Relaxed structures: Fm-3m LiI(111) on R-3m YOF(0001)

6 cells of LiI(111) on 8 of YOF(0001), with [11-2] along [1-210]; the film is strained by +3.6% and +3.6% in the plane and −1.8% along its normal. The learned potential PET-MAD placed the film on the substrate, for up to three pairs of terminations. DFT then relaxed up to 6 Å on each side of the interface, with the rest of the substrate held and the rest of the film rigid, and the same atoms of each slab alone.

The interface (48 F, 36 I, 36 Li, 48 O and 48 Y atoms), relaxed in r2SCAN+rVV10:
216
Lattice="7.5721 0 0 0 13.1152 0 0 0 51.2" pbc="T T F"
F 1.896 1.097 6.777
F 5.682 1.097 6.777
F 0.003 4.375 6.777
F 3.789 4.375 6.777
F 1.896 7.654 6.777
F 5.682 7.654 6.777
F 0.003 10.933 6.777
F 3.789 10.933 6.777
Y 0 2.186 7.84
Y 3.786 2.186 7.84
Y 1.893 5.464 7.84
Y 5.679 5.464 7.84
Y 0 8.743 7.84
Y 3.786 8.743 7.84
Y 1.893 12.022 7.84
Y 5.679 12.022 7.84
O 0.001 0 8.411
O 3.788 0 8.411
O 1.894 3.279 8.411
O 5.681 3.279 8.411
O 0.001 6.558 8.411
O 3.788 6.558 8.411
O 1.894 9.836 8.411
O 5.681 9.836 8.411
O 0.001 2.186 10.096
O 3.787 2.186 10.096
O 1.894 5.465 10.096
O 5.68 5.465 10.096
O 0.001 8.744 10.096
O 3.787 8.744 10.096
O 1.894 12.023 10.096
O 5.68 12.023 10.096
Y 3.785 0 10.658
Y 7.571 0 10.658
Y 1.892 3.279 10.658
Y 5.678 3.279 10.658
Y 3.785 6.558 10.658
Y 7.571 6.558 10.658
Y 1.892 9.837 10.658
Y 5.678 9.837 10.658
F 1.893 1.093 11.718
F 5.679 1.093 11.718
F 0 4.372 11.718
F 3.786 4.372 11.718
F 1.893 7.65 11.718
F 5.679 7.65 11.718
F 0 10.929 11.718
F 3.786 10.929 11.718
F 0 0 13.074
F 3.786 0 13.074
F 1.893 3.279 13.074
F 5.679 3.279 13.074
F 0 6.558 13.074
F 3.786 6.558 13.074
F 1.893 9.836 13.074
F 5.679 9.836 13.074
Y 1.893 1.093 14.12
Y 5.679 1.093 14.12
Y 0 4.372 14.12
Y 3.786 4.372 14.12
Y 1.893 7.65 14.12
Y 5.679 7.65 14.12
Y 0 10.929 14.12
Y 3.786 10.929 14.12
O 0 2.186 14.676
O 3.786 2.186 14.676
O 1.893 5.465 14.676
O 5.679 5.465 14.676
O 0 8.743 14.676
O 3.786 8.743 14.676
O 1.893 12.022 14.676
O 5.679 12.022 14.676
O 1.893 1.093 16.393
O 5.679 1.093 16.393
O 0 4.372 16.393
O 3.786 4.372 16.393
O 1.893 7.65 16.393
O 5.679 7.65 16.393
O 0 10.929 16.393
O 3.786 10.929 16.393
Y 0 2.186 16.949
Y 3.786 2.186 16.949
Y 1.893 5.465 16.949
Y 5.679 5.465 16.949
Y 0 8.743 16.949
Y 3.786 8.743 16.949
Y 1.893 12.022 16.949
Y 5.679 12.022 16.949
F 0 0 17.995
F 3.786 0 17.995
F 1.893 3.279 17.995
F 5.679 3.279 17.995
F 0 6.558 17.995
F 3.786 6.558 17.995
F 1.893 9.836 17.995
F 5.679 9.836 17.995
F 3.787 2.175 19.349
F 1.891 5.469 19.345
F 0.017 2.169 19.36
F 5.66 5.473 19.357
F 3.777 8.761 19.353
F 7.563 8.768 19.369
F 1.91 12.011 19.361
F 5.669 12.007 19.368
Y 0.023 0.03 20.408
Y 1.888 3.263 20.415
Y 5.66 3.285 20.385
Y 3.769 6.556 20.394
Y 7.559 6.565 20.38
Y 1.876 9.829 20.417
Y 5.678 9.848 20.441
Y 3.815 13.084 20.417
O 0 4.372 20.922
O 1.954 1.061 20.983
O 5.684 1.091 20.953
O 3.751 4.36 20.964
O 1.888 7.655 20.953
O 5.652 7.682 20.96
O 3.766 10.886 21.026
O -0.001 10.979 20.981
O 5.663 3.298 22.59
O 3.772 6.535 22.622
O 7.544 6.562 22.578
O 0.03 0.102 22.669
O 1.834 3.225 22.674
O 1.807 9.806 22.694
O 5.732 9.877 22.74
O 3.869 13.053 22.692
Y 1.985 1.063 23.239
Y 5.686 1.151 23.209
Y 3.768 4.363 23.231
Y 7.548 4.414 23.176
Y 1.876 7.6 23.212
Y 5.636 7.62 23.213
Y 0.024 11.017 23.219
Y 3.738 10.872 23.276
F 1.895 5.463 24.137
F 3.739 8.74 24.137
F 3.8 2.162 24.158
F 5.678 5.456 24.204
F 1.904 12.028 24.203
F 7.272 2.47 24.482
F 7.469 8.303 24.498
F 5.989 12.157 24.476
Li 6.929 3.024 26.231
Li 7.119 7.778 26.25
Li 6.564 12.164 26.248
I 0.745 0.958 27.147
I 0.586 5.37 27.103
I 4.494 7.576 27.086
I 0.593 10.076 27.084
I 4.411 3.276 27.164
I 4.168 11.953 27.222
Li 5.62 5.432 28.684
Li 5.509 9.799 28.715
Li 5.438 1.078 28.851
Li 1.946 3.258 28.89
Li 2.056 7.557 28.949
Li 1.837 11.989 28.955
I 6.931 3.226 30.513
I 3.135 5.424 30.533
I 6.96 7.638 30.477
I 3.104 9.766 30.539
I 6.869 12.011 30.531
I 3.102 1.074 30.576
Li 0.593 1.058 32.221
Li 4.379 3.244 32.221
Li 0.593 5.43 32.221
Li 4.379 7.616 32.221
Li 0.593 9.801 32.221
Li 4.379 11.987 32.221
I 5.641 1.058 33.913
I 1.855 3.244 33.913
I 5.641 5.43 33.913
I 1.855 7.616 33.913
I 5.641 9.801 33.913
I 1.855 11.987 33.913
Li 3.117 1.058 35.605
Li 6.903 3.244 35.605
Li 3.117 5.43 35.605
Li 6.903 7.616 35.605
Li 3.117 9.801 35.605
Li 6.903 11.987 35.605
I 0.593 1.058 37.297
I 4.379 3.244 37.297
I 0.593 5.43 37.297
I 4.379 7.616 37.297
I 0.593 9.801 37.297
I 4.379 11.987 37.297
Li 5.641 1.058 38.988
Li 1.855 3.244 38.988
Li 5.641 5.43 38.988
Li 1.855 7.616 38.988
Li 5.641 9.801 38.988
Li 1.855 11.987 38.988
I 6.915 3.239 40.596
I 6.915 7.611 40.596
I 6.915 11.982 40.596
I 3.085 1.042 40.7
I 3.085 5.414 40.7
I 3.085 9.786 40.7
Li 0.47 1.073 42.321
Li 0.47 5.445 42.321
Li 0.47 9.817 42.321
Li 4.662 3.245 42.386
Li 4.662 7.617 42.386
Li 4.662 11.989 42.386
I 5.658 1.053 43.984
I 5.658 5.425 43.984
I 5.658 9.797 43.984
I 1.653 3.224 44.117
I 1.653 7.595 44.117
I 1.653 11.967 44.117
Li 3.098 1.044 44.495
Li 3.098 5.416 44.495
Li 3.098 9.788 44.495

The strained slab of Fm-3m LiI(111) alone (36 I and 36 Li atoms), relaxed in r2SCAN+rVV10:
72
Lattice="7.5721 0 0 0 13.1152 0 0 0 32" pbc="T T F"
Li 6.895 3.245 7.13
Li 6.891 7.617 7.116
Li 6.887 11.993 7.12
I 0.769 1.058 7.49
I 0.768 5.432 7.492
I 0.763 9.802 7.495
I 4.326 3.244 7.613
I 4.332 7.618 7.622
I 4.333 11.988 7.626
Li 5.324 1.068 9.225
Li 5.316 5.429 9.219
Li 5.331 9.804 9.222
Li 1.949 3.255 9.275
Li 1.936 7.624 9.272
Li 1.945 12.002 9.278
I 6.897 3.244 10.902
I 6.9 7.615 10.903
I 6.901 11.992 10.904
I 3.071 1.063 11.01
I 3.071 5.431 11.011
I 3.075 9.804 11.01
Li 0.557 1.059 12.611
Li 4.343 3.245 12.611
Li 0.557 5.431 12.611
Li 4.343 7.617 12.611
Li 0.557 9.803 12.611
Li 4.343 11.988 12.611
I 5.605 1.059 14.303
I 1.819 3.245 14.303
I 5.605 5.431 14.303
I 1.819 7.617 14.303
I 5.605 9.803 14.303
I 1.819 11.988 14.303
Li 3.081 1.059 15.994
Li 6.867 3.245 15.994
Li 3.081 5.431 15.994
Li 6.867 7.617 15.994
Li 3.081 9.803 15.994
Li 6.867 11.988 15.994
I 0.557 1.059 17.686
I 4.343 3.245 17.686
I 0.557 5.431 17.686
I 4.343 7.617 17.686
I 0.557 9.803 17.686
I 4.343 11.988 17.686
Li 5.605 1.059 19.378
Li 1.819 3.245 19.378
Li 5.605 5.431 19.378
Li 1.819 7.617 19.378
Li 5.605 9.803 19.378
Li 1.819 11.988 19.378
I 6.88 3.24 20.985
I 6.88 7.612 20.985
I 6.88 11.983 20.985
I 3.05 1.044 21.09
I 3.05 5.415 21.09
I 3.05 9.787 21.09
Li 0.435 1.074 22.711
Li 0.435 5.446 22.711
Li 0.435 9.818 22.711
Li 4.627 3.246 22.776
Li 4.627 7.618 22.776
Li 4.627 11.99 22.776
I 5.623 1.054 24.374
I 5.623 5.426 24.374
I 5.623 9.798 24.374
I 1.618 3.225 24.507
I 1.618 7.596 24.507
I 1.618 11.968 24.507
Li 3.062 1.045 24.884
Li 3.062 5.417 24.884
Li 3.062 9.789 24.884

The interface (48 F, 36 I, 36 Li, 48 O and 48 Y atoms), relaxed in r2SCAN+rVV10:
216
Lattice="7.5721 0 0 0 13.1152 0 0 0 53.76" pbc="T T F"
F 1.896 1.097 6.693
F 5.682 1.097 6.693
F 0.003 4.375 6.693
F 3.789 4.375 6.693
F 1.896 7.654 6.693
F 5.682 7.654 6.693
F 0.003 10.933 6.693
F 3.789 10.933 6.693
Y 0 2.186 7.755
Y 3.786 2.186 7.755
Y 1.893 5.464 7.755
Y 5.679 5.464 7.755
Y 0 8.743 7.755
Y 3.786 8.743 7.755
Y 1.893 12.022 7.755
Y 5.679 12.022 7.755
O 0.001 0 8.326
O 3.788 0 8.326
O 1.894 3.279 8.326
O 5.681 3.279 8.326
O 0.001 6.558 8.326
O 3.788 6.558 8.326
O 1.894 9.836 8.326
O 5.681 9.836 8.326
O 0.001 2.186 10.011
O 3.787 2.186 10.011
O 1.894 5.465 10.011
O 5.68 5.465 10.011
O 0.001 8.744 10.011
O 3.787 8.744 10.011
O 1.894 12.023 10.011
O 5.68 12.023 10.011
Y 3.785 0 10.574
Y 7.571 0 10.574
Y 1.892 3.279 10.574
Y 5.678 3.279 10.574
Y 3.785 6.558 10.574
Y 7.571 6.558 10.574
Y 1.892 9.837 10.574
Y 5.678 9.837 10.574
F 1.893 1.093 11.633
F 5.679 1.093 11.633
F 0 4.372 11.633
F 3.786 4.372 11.633
F 1.893 7.65 11.633
F 5.679 7.65 11.633
F 0 10.929 11.633
F 3.786 10.929 11.633
F 0 0 12.99
F 3.786 0 12.99
F 1.893 3.279 12.99
F 5.679 3.279 12.99
F 0 6.558 12.99
F 3.786 6.558 12.99
F 1.893 9.836 12.99
F 5.679 9.836 12.99
Y 1.893 1.093 14.036
Y 5.679 1.093 14.036
Y 0 4.372 14.036
Y 3.786 4.372 14.036
Y 1.893 7.65 14.036
Y 5.679 7.65 14.036
Y 0 10.929 14.036
Y 3.786 10.929 14.036
O 0 2.186 14.591
O 3.786 2.186 14.591
O 1.893 5.465 14.591
O 5.679 5.465 14.591
O 0 8.743 14.591
O 3.786 8.743 14.591
O 1.893 12.022 14.591
O 5.679 12.022 14.591
O 1.893 1.093 16.308
O 5.679 1.093 16.308
O 0 4.372 16.308
O 3.786 4.372 16.308
O 1.893 7.65 16.308
O 5.679 7.65 16.308
O 0 10.929 16.308
O 3.786 10.929 16.308
Y 0 2.186 16.864
Y 3.786 2.186 16.864
Y 1.893 5.465 16.864
Y 5.679 5.465 16.864
Y 0 8.743 16.864
Y 3.786 8.743 16.864
Y 1.893 12.022 16.864
Y 5.679 12.022 16.864
F 0 0 17.91
F 3.786 0 17.91
F 1.893 3.279 17.91
F 5.679 3.279 17.91
F 0 6.558 17.91
F 3.786 6.558 17.91
F 1.893 9.836 17.91
F 5.679 9.836 17.91
F 0 2.181 19.277
F 3.783 2.182 19.275
F 1.893 5.472 19.274
F 5.678 5.469 19.278
F 0 8.745 19.283
F 3.782 8.748 19.281
F 1.893 12.015 19.281
F 5.675 12.014 19.282
Y 1.894 3.271 20.32
Y 5.678 3.28 20.31
Y 3.781 6.558 20.322
Y 7.571 6.564 20.322
Y 1.893 9.836 20.337
Y 5.674 9.839 20.334
Y -0.001 13.112 20.323
Y 3.781 13.108 20.332
O 1.893 1.084 20.89
O 5.673 1.089 20.879
O 0.008 4.375 20.874
O 3.779 4.37 20.876
O 1.894 7.652 20.897
O 5.671 7.656 20.889
O -0.001 10.927 20.898
O 3.781 10.927 20.909
O 5.683 3.291 22.539
O 7.566 0.006 22.568
O 1.894 3.259 22.573
O 3.785 6.545 22.575
O 7.561 6.567 22.568
O 1.888 9.831 22.597
O 5.678 9.841 22.591
O 3.782 13.111 22.593
Y 1.885 1.087 23.148
Y 5.68 1.103 23.12
Y 3.788 4.366 23.12
Y 7.569 4.37 23.116
Y 1.891 7.641 23.147
Y 5.673 7.647 23.136
Y 7.568 10.934 23.144
Y 3.781 10.927 23.168
F 3.863 2.221 24.171
F 7.524 2.201 24.197
F 1.847 5.434 24.151
F 5.695 5.445 24.213
F 3.8 8.705 24.183
F 1.851 12.043 24.187
F 5.692 12.039 24.234
F 7.559 8.735 24.252
I 2.225 1.718 26.833
I 3.272 6.25 26.944
I 3.212 10.604 26.915
Li 3.667 3.756 27.875
Li 3.829 12.991 28.073
Li 4.259 8.476 28.255
Li 1.286 6.14 28.819
Li 1.229 10.476 28.766
Li 0.845 1.711 29.085
I 5.775 1.55 29.827
I 6.146 10.308 29.984
I 6.173 6.052 30.072
I 2.202 3.907 30.341
I 2.28 8.305 30.353
I 2.123 12.642 30.388
Li 7.181 8.233 31.731
Li 7.054 12.488 31.683
Li 3.727 6.107 31.823
Li 3.53 1.719 31.925
Li 7.261 4.125 31.941
Li 3.468 10.468 31.997
I 0.978 1.735 33.579
I 4.764 3.921 33.579
I 0.978 6.107 33.579
I 4.764 8.293 33.579
I 0.978 10.479 33.579
I 4.764 12.664 33.579
Li 6.026 1.735 35.271
Li 2.24 3.921 35.271
Li 6.026 6.107 35.271
Li 2.24 8.293 35.271
Li 6.026 10.479 35.271
Li 2.24 12.664 35.271
I 3.502 1.735 36.962
I 7.288 3.921 36.962
I 3.502 6.107 36.962
I 7.288 8.293 36.962
I 3.502 10.479 36.962
I 7.288 12.664 36.962
Li 0.978 1.735 38.654
Li 4.764 3.921 38.654
Li 0.978 6.107 38.654
Li 4.764 8.293 38.654
Li 0.978 10.479 38.654
Li 4.764 12.664 38.654
I 6.026 1.735 40.346
I 2.24 3.921 40.346
I 6.026 6.107 40.346
I 2.24 8.293 40.346
I 6.026 10.479 40.346
I 2.24 12.664 40.346
Li 7.188 3.935 41.968
Li 7.188 8.306 41.968
Li 7.188 12.678 41.968
Li 3.644 1.753 42.156
Li 3.644 6.125 42.156
Li 3.644 10.496 42.156
I 0.993 1.742 43.541
I 0.993 6.113 43.541
I 0.993 10.485 43.541
I 4.739 3.915 43.853
I 4.739 8.287 43.853
I 4.739 12.659 43.853
Li 2.129 3.929 44.952
Li 2.129 8.301 44.952
Li 2.129 12.672 44.952
Li 7.072 1.76 45.913
Li 7.072 6.132 45.913
Li 7.072 10.504 45.913
I 0.498 3.942 47.137
I 0.498 8.313 47.137
I 0.498 12.685 47.137

The strained slab of Fm-3m LiI(111) alone (36 I and 36 Li atoms), relaxed in r2SCAN+rVV10:
72
Lattice="7.5721 0 0 0 13.1152 0 0 0 33.6" pbc="T T F"
I 2.669 1.742 6.623
I 2.669 6.113 6.623
I 2.669 10.485 6.623
Li 3.678 3.928 7.829
Li 3.678 8.3 7.829
Li 3.678 12.671 7.829
Li 1.061 1.738 8.821
Li 1.061 6.109 8.821
Li 1.061 10.481 8.821
I 6.032 1.727 9.909
I 6.033 6.098 9.909
I 6.032 10.47 9.909
I 2.216 3.922 10.229
I 2.216 8.293 10.229
I 2.216 12.665 10.229
Li 7.123 3.918 11.611
Li 7.123 8.29 11.611
Li 7.123 12.662 11.611
Li 3.571 1.737 11.81
Li 3.571 6.109 11.809
Li 3.571 10.48 11.81
I 0.969 1.73 13.419
I 4.755 3.916 13.419
I 0.969 6.101 13.419
I 4.755 8.287 13.419
I 0.969 10.473 13.419
I 4.755 12.659 13.419
Li 6.017 1.73 15.111
Li 2.231 3.916 15.111
Li 6.017 6.101 15.111
Li 2.231 8.287 15.111
Li 6.017 10.473 15.111
Li 2.231 12.659 15.111
I 3.493 1.73 16.803
I 7.279 3.916 16.803
I 3.493 6.101 16.803
I 7.279 8.287 16.803
I 3.493 10.473 16.803
I 7.279 12.659 16.803
Li 0.969 1.73 18.495
Li 4.755 3.916 18.495
Li 0.969 6.101 18.495
Li 4.755 8.287 18.495
Li 0.969 10.473 18.495
Li 4.755 12.659 18.495
I 6.017 1.73 20.186
I 2.231 3.916 20.186
I 6.017 6.101 20.186
I 2.231 8.287 20.186
I 6.017 10.473 20.186
I 2.231 12.659 20.186
Li 7.178 3.929 21.809
Li 7.178 8.301 21.809
Li 7.178 12.673 21.809
Li 3.635 1.747 21.996
Li 3.635 6.119 21.996
Li 3.635 10.491 21.996
I 0.984 1.736 23.382
I 0.984 6.108 23.382
I 0.984 10.48 23.382
I 4.73 3.91 23.693
I 4.73 8.281 23.693
I 4.73 12.653 23.693
Li 2.119 3.924 24.792
Li 2.119 8.295 24.792
Li 2.119 12.667 24.792
Li 7.063 1.755 25.754
Li 7.063 6.127 25.754
Li 7.063 10.499 25.754
I 0.488 3.936 26.977
I 0.488 8.308 26.977
I 0.488 12.68 26.977
